Relaxed point defects in ZnBeCuAlTe4 (I-4)

Each is one defect in a periodic cell, named by the atoms that it adds and removes. Nearby atoms may have rearranged, and its site needn't be the most stable one. Unless it was free, the lattice is the bulk crystal's, which may come from another functional.

One interstitial H atom (Al6Be6Cu6HTe24Zn6, charge +1), loosely relaxed in r2SCAN+rVV10:
49
Lattice="2.9701 -8.9104 -5.9059 2.9701 8.9104 -5.9059 8.9104 -2.9701 5.9059" pbc="T T T"
Cu 5.967 -2.985 -8.849
Al 8.998 -0.081 -8.804
Cu 5.926 3.033 -8.808
Te 4.587 1.418 -7.354
Te 4.576 -4.513 -7.345
Te 7.338 -1.452 -7.34
Be 6.026 -5.908 -5.97
Zn 3.004 -2.951 -5.912
Zn 8.941 -2.983 -5.903
Be 5.97 -0.006 -5.908
Zn 2.995 2.966 -5.909
Zn 8.935 2.957 -5.875
Be 5.899 5.961 -5.89
Te 4.622 -7.407 -4.538
Te 7.405 -4.574 -4.462
Te 4.525 -1.375 -4.469
Te 10.462 -1.375 -4.475
Te 7.398 1.37 -4.468
Te 4.518 4.552 -4.466
Te 13.313 -4.596 -4.441
H 4.458 -6.171 -3.234
Cu 8.949 -5.947 -2.957
Al 11.885 -2.967 -2.967
Al 5.989 -2.948 -2.983
Cu 2.991 0.005 -2.963
Cu 8.932 -0.003 -2.951
Al 5.979 2.977 -2.967
Te 10.285 -10.312 -1.466
Te 4.392 1.533 -1.468
Te 7.551 -7.461 -1.446
Te 4.395 -4.356 -1.415
Te 10.315 -4.404 -1.448
Te 1.593 -1.5 -1.437
Te 7.557 -1.539 -1.441
Te 10.316 1.529 -1.444
Te 7.558 4.4 -1.44
Zn 11.735 5.872 -0.066
Be 8.916 -8.904 -0.001
Be 8.937 -2.977 -0.014
Zn 5.972 0.004 -0.006
Be 8.921 2.948 -0.012
Te 10.372 -7.518 1.428
Te 7.502 -4.348 1.433
Te 4.441 -1.614 1.422
Te 10.37 -1.598 1.429
Te 7.495 1.58 1.435
Cu 5.964 -2.984 2.949
Al 8.948 -0.003 2.929
Al 8.921 -5.938 2.956

One interstitial H atom (Al6Be6Cu6HTe24Zn6, charge -1), loosely relaxed in r2SCAN+rVV10:
49
Lattice="2.9701 -8.9104 -5.9059 2.9701 8.9104 -5.9059 8.9104 -2.9701 5.9059" pbc="T T T"
Cu 5.989 -2.982 -8.896
Cu 5.866 2.927 -8.782
Te 4.555 -4.451 -7.375
Te 7.367 -1.446 -7.385
Te 4.52 1.378 -7.323
Zn 9.009 -2.97 -5.999
Be 5.98 -0.022 -5.932
Zn 2.968 2.945 -5.877
Zn 8.942 2.946 -5.893
Be 5.961 5.924 -5.892
Be 5.401 -5.231 -5.217
Te 7.621 -4.623 -4.525
Te 13.349 -4.583 -4.507
Te 4.519 -1.352 -4.518
Te 10.499 -1.39 -4.501
Te 7.433 1.327 -4.49
Te 4.543 4.512 -4.466
Te 4.47 -7.339 -4.397
H 4.751 -4.324 -4.32
Al 5.771 -3.29 -3.264
Al 5.992 -8.913 -2.978
Cu 9.037 -6.061 -2.972
Al 11.898 -3.006 -2.992
Cu 3.038 0.023 -2.956
Al 5.95 2.857 -2.957
Cu 8.894 -0.115 -2.939
Te 7.426 -1.703 -1.587
Te 10.321 -10.352 -1.453
Te 7.573 -7.487 -1.454
Te 10.27 -4.393 -1.497
Te 1.634 -1.553 -1.464
Te 10.31 1.477 -1.477
Te 7.589 4.357 -1.516
Te 4.331 -4.468 -1.385
Te 4.359 1.559 -1.429
Zn 5.97 -0.058 -0.192
Zn 11.878 -5.86 -0.063
Be 8.867 -2.951 -0.087
Be 8.962 -8.901 -0.005
Zn 0.048 -0.008 -0.03
Be 8.942 2.928 -0.042
Te 10.396 -7.512 1.428
Te 7.519 -4.367 1.42
Te 4.442 -1.581 1.409
Te 10.339 -1.636 1.425
Te 7.529 1.492 1.365
Al 8.937 -5.961 2.946
Cu 5.981 -2.97 2.912
Al 8.958 -0.022 2.943

One interstitial H atom (Al16Be16Cu16HTe64Zn16, atomic moments summing to 0.7 μB), relaxed in r2SCAN+rVV10:
129
Lattice="0 -11.8805 -11.8118 -11.8805 0 -11.8118 11.8805 0 -11.8118" pbc="T T T"
Al 2.754 -11.646 -32.378
Cu 0.395 -9.281 -32.286
H 1.484 -10.298 -31.581
Te -1.407 -10.514 -30.926
Be 0 -5.937 -29.517
Te -4.484 -10.512 -28.092
Te 1.432 -10.505 -28.093
Te -1.427 -7.33 -28.088
Al 0.01 -8.921 -26.572
Te -7.494 -10.339 -25.101
Te -1.593 -10.342 -25.06
Te 4.346 -10.337 -25.066
Te -4.333 -7.479 -25.072
Te 1.598 -7.483 -25.06
Te -1.593 -4.399 -25.069
Zn 5.94 -11.879 -23.645
Be -2.967 -8.912 -23.615
Be 2.974 -8.91 -23.609
Be 8.961 -8.908 -23.56
Zn 0.003 -5.938 -23.637
Be -2.973 -2.975 -23.622
Te -10.327 -10.324 -22.495
Te -4.405 -10.295 -22.186
Te 1.535 -10.293 -22.177
Te 7.474 -10.296 -22.179
Te -7.47 -7.533 -22.198
Te -1.531 -7.526 -22.182
Te 4.408 -7.525 -22.174
Te -4.403 -4.354 -22.183
Te 1.534 -4.35 -22.181
Te -1.533 -1.591 -22.194
Al -2.972 -11.877 -20.669
Cu -5.925 -8.9 -20.686
Cu 0.002 -8.909 -20.674
Cu 5.942 -8.912 -20.67
Al -2.97 -5.942 -20.671
Al 2.969 -5.934 -20.668
Cu -0.013 -2.984 -20.683
Te 4.567 -10.456 -19.157
Te -1.373 -10.449 -19.159
Te -4.567 -7.363 -19.155
Te 1.372 -7.365 -19.159
Te 7.322 -7.37 -19.163
Te -7.3 -4.513 -19.152
Te -1.386 -4.509 -19.158
Te 4.574 -4.505 -19.17
Te -4.565 -1.448 -19.155
Te -7.301 -10.405 -19.144
Te -10.443 -7.343 -19.121
Te 1.329 -1.45 -19.143
Zn 2.973 -2.967 -17.753
Be -5.947 -11.875 -17.717
Zn -8.862 -8.895 -17.67
Zn -2.97 -8.908 -17.734
Zn 2.97 -8.907 -17.735
Zn 8.904 -8.9 -17.724
Be -5.93 -5.938 -17.687
Be -0.004 -5.935 -17.713
Be 5.945 -5.933 -17.722
Zn -2.974 -2.98 -17.708
Be -0.025 -0.06 -17.66
Be -5.935 -0.006 -17.712
Te -4.512 -10.489 -16.283
Te 1.441 -10.5 -16.28
Te -1.441 -7.316 -16.279
Te 4.515 -7.32 -16.289
Te -10.431 -4.57 -16.277
Te 7.381 -4.558 -16.28
Te 1.436 -4.544 -16.292
Te -7.365 -1.389 -16.273
Te 4.497 -1.38 -16.285
Te -7.345 -7.296 -16.212
Te -4.497 -4.56 -16.247
Te -1.459 -1.416 -16.214
Cu 2.98 -11.879 -14.777
Al 0.005 -8.904 -14.785
Al 5.97 -8.905 -14.791
Cu 2.99 -5.91 -14.803
Cu 8.918 -5.94 -14.776
Al -11.877 -2.984 -14.78
Al 5.941 -2.967 -14.777
Cu 2.967 0.001 -14.769
Cu 8.891 -0.01 -14.791
Al -5.907 -8.904 -14.728
Cu -8.9 -5.914 -14.729
Cu -2.961 -5.949 -14.745
Al -5.938 -2.969 -14.739
Al 0.001 -3.004 -14.73
Cu -2.989 -0.011 -14.731
Te -1.631 -10.32 -13.296
Te 1.599 -7.437 -13.307
Te 4.354 -4.398 -13.256
Te -10.271 -1.563 -13.281
Te 1.596 -1.543 -13.25
Te 7.535 -1.543 -13.259
Te -4.313 -7.478 -13.2
Te -7.534 -4.369 -13.205
Te -1.586 -4.436 -13.203
Te -4.365 -1.542 -13.208
Be 3.025 -8.848 -11.925
Zn 0.004 -5.999 -11.769
Zn -5.932 -5.927 -11.802
Zn 5.95 -5.943 -11.827
Be -2.971 -2.982 -11.783
Be 2.974 -2.971 -11.806
Zn -5.99 -0.031 -11.759
Zn 0 -0.003 -11.818
Be -8.893 -2.918 -11.744
Te 1.539 -4.354 -10.37
Te -1.53 -1.59 -10.36
Te 4.412 -1.589 -10.371
Te -4.391 -4.363 -10.335
Te -7.575 -1.485 -10.254
Te -1.41 -7.645 -10.237
Al -2.925 -5.977 -8.859
Al 2.997 -5.926 -8.873
Cu 0.007 -2.975 -8.858
Cu 5.941 -2.976 -8.866
Cu -5.97 -2.933 -8.888
Al 2.973 -0.003 -8.859
Al 8.891 -0.021 -8.871
Te -1.37 -4.511 -7.34
Te -4.57 -1.424 -7.349
Te 1.379 -1.431 -7.344
Zn -2.975 -2.965 -5.927
Zn 2.976 -2.971 -5.917
Be 0 0 -5.9
Te -1.435 -1.386 -4.466
Zn -0.079 -0.061 -0.147
